Relaxed structures: amorphous Ni80Pd20

A learned potential made each cell by melting and quenching, and DFT then relaxed it at 0 K.

A cell of the glass, with its volume free (Ni80Pd20), relaxed in r2SCAN:
100
Lattice="10.548 0 0 0 10.548 0 0 0 10.548" pbc="T T T"
Ni 2.14 7.568 0.033
Pd 5.659 1.826 0.328
Pd 0.708 2.222 0.292
Pd 8.408 1.937 0.635
Ni 6.279 7.901 0.601
Pd 10.286 8.381 0.615
Pd 1.818 10.146 0.796
Ni 3.932 3.752 0.976
Pd 0.372 5.835 1.024
Ni 4.428 10.158 0.986
Ni 6.503 4.064 1.052
Ni 8.906 4.343 1.319
Ni 3.934 7.859 1.415
Ni 6.82 10.292 1.379
Ni 5.115 5.859 1.64
Ni 2.744 5.837 1.711
Ni 8.191 8.308 1.891
Ni 9.374 10.498 1.915
Ni 7.434 6.076 2.114
Pd 1.542 3.737 2.231
Pd 3.108 1.564 2.434
Ni 1.502 7.821 2.38
Ni 9.957 2.247 2.559
Ni 5.448 2.789 2.767
Ni 9.654 6.652 2.9
Ni 3.203 9.418 2.9
Ni 7.593 1.56 2.957
Pd 5.791 8.188 3.079
Ni 7.603 3.922 3.171
Ni 1.016 10.527 3.152
Ni 3.793 4.418 3.332
Pd 5.293 0.332 3.499
Ni 9.947 4.447 3.465
Ni 9.974 8.828 3.573
Ni 7.741 9.797 3.617
Ni 3.773 6.849 3.729
Ni 5.939 5.501 3.871
Pd 1.548 5.694 4.173
Ni 7.841 7.399 4.236
Ni 9.536 0.593 4.312
Pd 1.14 2.254 4.399
Ni 2.838 0.283 4.716
Ni 3.822 2.493 4.738
Ni 8.889 2.763 4.812
Pd 1.666 8.409 4.782
Ni 4.192 8.901 5.045
Ni 7.126 0.906 5.182
Pd 6.23 3.237 5.164
Ni 8.148 5.186 5.184
Ni 9.93 6.866 5.279
Ni 6.521 9.158 5.492
Ni 4.283 5.005 5.565
Ni 10.42 4.411 5.734
Ni 5.646 6.985 5.658
Ni 9.052 9.248 5.763
Ni 0.688 0 5.853
Ni 2.217 3.87 6.039
Ni 3.269 7.001 6.123
Pd 4.913 0.54 6.291
Ni 7.804 7.397 6.609
Ni 8.722 1.135 6.67
Ni 2.567 1.526 6.681
Ni 0.273 2.191 6.695
Ni 1.166 6.143 6.743
Ni 4.396 3.187 6.999
Ni 0.454 8.338 6.958
Ni 2.64 9.615 6.953
Ni 8.627 3.403 7.052
Pd 6.534 4.971 7.227
Ni 4.948 8.765 7.372
Ni 6.549 2.119 7.528
Ni 7.502 9.677 7.544
Pd 9.217 5.696 7.69
Ni 2.965 5.113 7.927
Ni 4.808 6.474 7.929
Ni 9.927 10.275 7.89
Ni 0.731 4.129 7.981
Ni 2.613 7.554 8.255
Ni 9.254 8.097 8.512
Ni 1.412 0.823 8.639
Ni 4.439 1.386 8.556
Ni 2.607 2.875 8.591
Ni 6.774 7.691 8.718
Ni 9.843 2.206 8.781
Ni 7.915 0.912 9
Ni 0.601 6.491 9.084
Ni 1.007 9.063 9.089
Ni 3.272 9.932 9.231
Pd 7.558 3.67 9.343
Ni 4.861 3.771 9.256
Pd 5.849 10.077 9.439
Ni 4.473 7.992 9.699
Ni 9.976 4.313 9.832
Ni 6.095 5.753 9.921
Ni 3.759 5.807 10.091
Ni 10.05 0.164 10.17
Ni 1.901 4.42 10.178
Ni 8.121 9.309 10.177
Pd 8.465 6.459 10.331
Ni 3.141 1.66 10.491

A cell of the glass, with its volume free (Ni80Pd20), relaxed in r2SCAN:
100
Lattice="10.554 0 0 0 10.554 0 0 0 10.554" pbc="T T T"
Ni 4.835 2.046 0.156
Ni 10.221 7.468 0.231
Pd 8.08 8.766 0.335
Pd 5.771 10.249 0.301
Ni 2.589 2.063 0.71
Ni 7.908 6.325 0.96
Ni 2.24 10.207 1.107
Ni 0.256 0.82 1.229
Ni 5.815 7.88 1.21
Ni 4.778 4.004 1.323
Ni 9.457 4.612 1.311
Ni 1.186 5.322 1.307
Ni 7.078 4.051 1.378
Pd 3.659 6.287 1.424
Ni 8.008 0.254 1.767
Ni 8.784 2.422 1.787
Ni 0.59 3.059 1.809
Pd 1.554 7.836 1.777
Ni 4.218 0.753 2.14
Ni 6.321 1.837 2.058
Ni 3.929 8.864 2.291
Pd 9.867 9.289 2.41
Ni 5.921 5.934 2.486
Ni 9.848 6.597 2.473
Pd 2.784 3.762 2.708
Ni 7.583 7.745 2.808
Ni 1.994 1.31 2.85
Ni 6.168 9.802 2.902
Ni 7.949 5.23 3.314
Ni 10.114 1.384 3.408
Ni 1.763 9.687 3.463
Ni 9.877 3.919 3.646
Pd 5.689 3.699 3.739
Ni 1.31 5.565 3.804
Ni 7.918 2.469 3.922
Ni 3.917 5.625 3.879
Ni 8.118 0.148 4.133
Ni 2.786 7.643 4.17
Pd 5.321 7.722 4.221
Ni 0.414 7.844 4.184
Ni 3.992 10.143 4.237
Ni 5.904 1.187 4.33
Ni 3.734 2.036 4.29
Ni 1.194 2.715 4.507
Ni 8.591 8.473 4.722
Ni 9.589 6.099 4.798
Ni 10.412 10.147 4.853
Ni 7.372 6.605 5.345
Ni 2.023 0.679 5.377
Ni 5.48 5.333 5.615
Ni 9.72 1.968 5.73
Pd 3.004 4.036 5.655
Pd 8.07 4.132 5.744
Ni 0.299 4.367 5.828
Pd 6.368 9.633 5.791
Ni 1.702 8.935 5.891
Ni 1.149 6.556 6.059
Ni 7.345 1.474 6.214
Ni 3.479 6.518 6.202
Ni 3.943 8.878 6.201
Ni 5.55 3.071 6.323
Pd 4.353 0.89 6.43
Ni 10.113 8.238 6.473
Ni 8.728 10.173 6.49
Ni 5.571 7.443 6.946
Ni 1.289 2.335 6.96
Ni 0.369 0.036 7.106
Ni 9.327 5.994 7.139
Ni 7.857 7.997 7.263
Ni 4.405 4.674 7.65
Ni 2.568 10.281 7.745
Ni 7.408 3.004 7.949
Pd 6.835 5.516 7.867
Pd 9.888 3.689 7.961
Pd 1.85 5.072 7.968
Ni 2.502 7.926 7.955
Ni 9.159 1.326 8.123
Ni 4.848 9.491 8.263
Ni 0.328 7.193 8.417
Ni 5.59 1.421 8.484
Pd 3.313 2.567 8.501
Pd 7.277 10.176 8.546
Ni 9.605 9.122 8.647
Ni 4.301 6.646 8.789
Ni 8.542 6.846 9.226
Pd 1.039 1.131 9.3
Ni 6.297 7.84 9.311
Ni 5.717 3.73 9.418
Ni 1.226 9.129 9.712
Ni 3.516 0.352 9.764
Ni 8.075 4.473 9.836
Ni 10.354 5.323 9.795
Ni 1.402 3.662 10.049
Ni 3.532 4.661 10.003
Ni 1.957 6.635 10.016
Ni 9.312 0.251 10.223
Pd 7.397 1.922 10.26
Ni 9.82 2.708 10.255
Pd 3.692 8.495 10.331
Ni 5.823 5.791 10.491

A cell of the glass, with its volume free (Ni80Pd20), relaxed in r2SCAN:
100
Lattice="10.5663 0 0 0 10.5663 0 0 0 10.5663" pbc="T T T"
Ni 6.971 0.242 0.133
Ni 10.517 3.173 0.053
Ni 10.419 5.711 0.105
Ni 1.035 1.154 0.349
Ni 1.88 4.569 0.394
Ni 3.367 1.737 0.457
Ni 8.179 2.303 0.563
Ni 1.64 7.281 0.618
Ni 3.795 5.914 0.837
Ni 9.795 7.907 0.779
Pd 2.694 9.865 0.996
Pd 5.709 2.18 1.127
Pd 8.452 4.705 1.089
Ni 7.818 9.01 1.385
Ni 5.943 4.822 1.473
Ni 10.045 10.201 1.546
Ni 3.729 3.771 1.825
Pd 5.803 7.319 1.821
Ni 1.777 2.632 2.009
Pd 5.279 10.02 1.952
Ni 9.959 2.023 2.152
Ni 0.161 4.239 2.174
Ni 3.36 7.713 2.297
Ni 7.97 0.622 2.374
Ni 2.097 5.675 2.538
Ni 10.456 6.503 2.485
Ni 8.093 6.836 2.474
Ni 1.113 8.578 2.622
Ni 7.61 3.066 2.789
Ni 1.497 0.454 2.856
Ni 3.803 1.472 2.962
Ni 9.333 8.69 3.24
Ni 4.37 5.664 3.253
Ni 5.345 3.499 3.466
Ni 6.119 1.29 3.587
Ni 3.267 9.588 3.618
Ni 8.968 4.974 3.661
Ni 7.037 9.24 3.668
Ni 9.954 0.37 3.839
Ni 6.684 5.462 3.981
Pd 2.854 3.787 4.21
Ni 0.869 2.342 4.255
Ni 0.602 4.989 4.371
Ni 9.175 2.64 4.481
Ni 2.519 7.093 4.523
Pd 5.118 7.723 4.477
Ni 0.142 7.36 4.621
Ni 1.144 9.546 4.842
Ni 8.333 7.094 4.904
Ni 7.916 0.586 5.006
Ni 2.659 0.837 4.978
Ni 5.066 10.366 4.986
Ni 6.921 2.967 5.108
Ni 4.934 4.831 5.468
Ni 9.429 9.34 5.545
Pd 4.57 2.308 5.71
Ni 8.34 4.651 5.893
Ni 3.402 8.956 5.972
Ni 10.479 0.978 6.067
Pd 6.852 9 6.194
Ni 10.537 3.555 6.256
Pd 2.071 5.23 6.378
Ni 10.151 5.966 6.442
Ni 6.655 6.314 6.408
Ni 6.417 1.119 6.735
Ni 8.556 2.37 6.835
Pd 2.156 2.451 6.823
Pd 1.272 7.84 6.805
Pd 4.19 6.713 6.878
Ni 1.86 10.431 6.986
Ni 4.205 0.168 7.277
Ni 9.034 7.889 7.264
Ni 8.517 0.078 7.404
Pd 6.445 3.909 7.45
Ni 3.894 4.229 7.743
Ni 10.521 9.711 8.011
Ni 4.73 8.628 8.228
Ni 0.276 1.793 8.306
Ni 6.956 7.681 8.299
Pd 8.463 5.671 8.436
Pd 0.495 4.579 8.496
Ni 6.51 10.127 8.49
Pd 4.795 2.035 8.76
Ni 2.43 8.767 8.798
Ni 7.251 1.763 8.889
Ni 8.924 3.32 8.972
Pd 2.605 6.181 9.033
Ni 0.068 7.343 9.025
Ni 2.405 0.549 9.113
Ni 2.251 2.956 9.297
Pd 5.453 6.074 9.413
Ni 8.593 8.896 9.484
Pd 9.378 0.641 9.849
Ni 4.566 10.369 9.917
Ni 6.745 3.933 9.96
Ni 4.254 3.982 10.158
Ni 0.637 9.399 10.199
Ni 6.151 8.62 10.277
Ni 3.944 8.017 10.443
Ni 7.751 6.844 10.563
